Relaxed structures from a DFT study of the reaction 2 N (adatoms) → N2(g) (desorption of a group V dimer) at two adatoms in neighbouring hollows (bare N and bare N) on clean GaN(0001) with N adatoms, strained by +1.5% in its plane

They can include metastable forms and reference structures, such as a clean host or a free molecule. Learned potentials proposed many of the starting structures, and made any amorphous part.

A slab (B3F9Ga48H9N51), relaxed in r2SCAN+rVV10 with the first 45 atoms held:
120
Lattice="11.1702 0 0 -5.5851 9.6737 0 0 0 27.5" pbc="T T F"
F 3.146 1.156 6
F 8.596 2.146 6
F -0.572 3.147 6
F -2.439 4.38 6
F 3.011 5.371 6
F 5.013 6.372 6
F 3.146 7.605 6
F -2.574 8.595 6
F -0.572 9.596 6
B 3.723 0 6.457
B -1.862 3.225 6.457
B 3.723 6.449 6.457
H 9.309 0 6.987
H 0.931 1.612 6.987
H 6.516 1.612 6.987
H 3.723 3.225 6.987
H 0.931 4.837 6.987
H 6.516 4.837 6.987
H -1.862 6.449 6.987
H -4.654 8.061 6.987
H 0.931 8.061 6.987
N 3.723 0 7.997
N 9.309 0 7.997
N 0.931 1.612 7.997
N 6.516 1.612 7.997
N -1.862 3.225 7.997
N 3.723 3.225 7.997
N 0.931 4.837 7.997
N 6.516 4.837 7.997
N -1.862 6.449 7.997
N 3.723 6.449 7.997
N -4.654 8.061 7.997
N 0.931 8.061 7.997
Ga 1.862 0 8.628
Ga 7.447 0 8.628
Ga -0.931 1.612 8.628
Ga 4.654 1.612 8.628
Ga 1.862 3.225 8.628
Ga 7.447 3.225 8.628
Ga -0.931 4.837 8.628
Ga 4.654 4.837 8.628
Ga -3.723 6.449 8.628
Ga 1.862 6.449 8.628
Ga -0.931 8.061 8.628
Ga 4.654 8.061 8.628
N 7.458 0.013 10.572
N 4.657 1.616 10.559
N 10.233 1.601 10.592
N 1.861 3.228 10.563
N 7.452 3.213 10.577
N -0.924 4.846 10.567
N 4.651 4.826 10.564
N -3.721 6.449 10.557
N 1.854 6.454 10.573
N -0.93 8.05 10.573
N 4.658 8.077 10.573
N -3.741 9.665 10.575
Ga 3.721 0.007 11.175
Ga 0.932 1.616 11.194
Ga 6.495 1.615 11.219
Ga -1.846 3.242 11.199
Ga 3.728 3.212 11.216
Ga 0.927 4.841 11.208
Ga 6.514 4.831 11.179
Ga -1.865 6.438 11.214
Ga 3.733 6.456 11.177
Ga 6.507 8.044 11.218
Ga 0.934 8.078 11.189
Ga 3.726 9.659 11.241
N 0.93 1.621 13.134
N 3.725 3.196 13.143
N 6.516 4.811 13.086
N 0.942 4.862 13.149
N 3.742 6.466 13.11
N 0.939 8.118 13.126
N -1.886 9.67 13.104
N 6.466 1.624 13.165
N -1.81 3.267 13.174
N -1.871 6.43 13.16
N 6.506 8.005 13.166
N 3.727 9.653 13.247
Ga -0.919 1.628 13.711
Ga 7.444 3.227 13.714
Ga 4.653 4.819 13.747
Ga 1.89 6.482 13.699
Ga -0.956 8.071 13.699
Ga -3.735 9.637 13.705
Ga 7.41 0.076 13.795
Ga 1.898 3.26 13.796
Ga 7.426 6.366 13.821
Ga 4.575 1.581 13.924
Ga -0.867 4.919 13.881
Ga 4.693 7.978 13.892
N 7.56 3.18 15.611
N 4.692 4.937 15.591
N 1.864 6.582 15.598
N -0.887 8.037 15.605
N -3.828 9.669 15.614
N 1.814 3.227 15.703
N 7.402 6.26 15.736
N 4.517 1.431 15.846
N -0.935 1.62 15.8
N 7.425 0.118 15.878
Ga 0.978 1.631 15.961
Ga -1.812 3.321 16.038
N -0.837 4.949 15.984
N 4.702 8.013 15.978
Ga 0.92 8.133 15.954
Ga 3.725 9.639 16.092
Ga 6.442 4.647 16.373
Ga 3.622 6.298 16.447
Ga -1.996 9.476 16.426
Ga 6.27 1.909 16.505
Ga 1.252 4.893 16.501
Ga -1.982 6.648 16.491
Ga -4.4 7.986 16.492
Ga 3.932 3.623 16.943
N 5.734 3.341 17.648
N -2.772 8.083 17.578
N 2.773 5.025 17.675

A slab (B3F9Ga48H9N49), relaxed in r2SCAN+rVV10 with the first 45 atoms held:
118
Lattice="11.1702 0 0 -5.5851 9.6737 0 0 0 27.5" pbc="T T F"
F 3.146 1.156 6
F 8.596 2.146 6
F -0.572 3.147 6
F -2.439 4.38 6
F 3.011 5.371 6
F 5.013 6.372 6
F 3.146 7.605 6
F -2.574 8.595 6
F -0.572 9.596 6
B 3.723 0 6.457
B -1.862 3.225 6.457
B 3.723 6.449 6.457
H 9.309 0 6.987
H 0.931 1.612 6.987
H 6.516 1.612 6.987
H 3.723 3.225 6.987
H 0.931 4.837 6.987
H 6.516 4.837 6.987
H -1.862 6.449 6.987
H -4.654 8.061 6.987
H 0.931 8.061 6.987
N 3.723 0 7.997
N 9.309 0 7.997
N 0.931 1.612 7.997
N 6.516 1.612 7.997
N -1.862 3.225 7.997
N 3.723 3.225 7.997
N 0.931 4.837 7.997
N 6.516 4.837 7.997
N -1.862 6.449 7.997
N 3.723 6.449 7.997
N -4.654 8.061 7.997
N 0.931 8.061 7.997
Ga 1.862 0 8.628
Ga 7.447 0 8.628
Ga -0.931 1.612 8.628
Ga 4.654 1.612 8.628
Ga 1.862 3.225 8.628
Ga 7.447 3.225 8.628
Ga -0.931 4.837 8.628
Ga 4.654 4.837 8.628
Ga -3.723 6.449 8.628
Ga 1.862 6.449 8.628
Ga -0.931 8.061 8.628
Ga 4.654 8.061 8.628
N 1.853 0.003 10.563
N 7.455 0.005 10.571
N 4.659 1.621 10.564
N 10.232 1.609 10.578
N 1.864 3.234 10.566
N 7.439 3.217 10.582
N -0.927 4.839 10.576
N 4.65 4.826 10.574
N 1.863 6.444 10.58
N 7.442 6.442 10.561
N -0.921 8.056 10.569
N 4.655 8.068 10.57
Ga 3.726 0.011 11.182
Ga 0.927 1.62 11.178
Ga 6.499 1.608 11.219
Ga 3.73 3.212 11.226
Ga 9.305 3.229 11.2
Ga 0.928 4.842 11.215
Ga 6.5 4.824 11.205
Ga 3.738 6.45 11.202
Ga -1.862 6.451 11.181
Ga 0.944 8.062 11.196
Ga 6.511 8.066 11.194
Ga 3.735 9.665 11.227
N 3.722 0.005 13.113
N 0.924 1.633 13.103
N 6.485 4.814 13.143
N -1.871 6.46 13.12
N -4.645 8.059 13.12
N 0.961 8.073 13.135
N 6.487 1.6 13.166
N -1.862 3.243 13.185
N 3.718 3.19 13.168
N 0.917 4.852 13.18
N 3.752 6.454 13.161
N 3.755 9.665 13.19
Ga 1.857 0.022 13.737
Ga 7.433 6.444 13.718
Ga -0.931 8.081 13.707
Ga 7.457 0.032 13.772
Ga -0.894 1.621 13.752
Ga 1.866 3.203 13.768
Ga 7.406 3.193 13.768
Ga 4.601 4.81 13.821
Ga -0.961 4.897 13.778
Ga 1.911 6.462 13.762
Ga 4.63 1.567 13.918
Ga 4.723 8.022 13.872
N 1.807 0.111 15.614
N 7.395 6.379 15.63
N -0.845 8.064 15.619
N 7.426 3.205 15.747
N 1.815 3.259 15.714
N 1.889 6.444 15.744
N 1.932 9.655 15.743
N -0.939 1.657 15.767
N 4.609 4.756 15.772
N 4.585 1.491 15.867
N -0.992 4.936 15.882
N 4.811 8.073 15.859
Ga 6.459 4.806 16.003
Ga 0.921 4.872 16.049
Ga 0.976 8.065 15.997
Ga 9.265 3.262 16.063
Ga 3.789 9.636 16.077
Ga -4.416 8.109 16.441
Ga -1.992 9.516 16.445
Ga 0.976 1.635 16.467
Ga 3.69 3.138 16.506
Ga -2.013 6.715 16.454
Ga 6.451 1.555 16.896
Ga 3.801 6.417 16.902
N -2.797 8.099 17.554
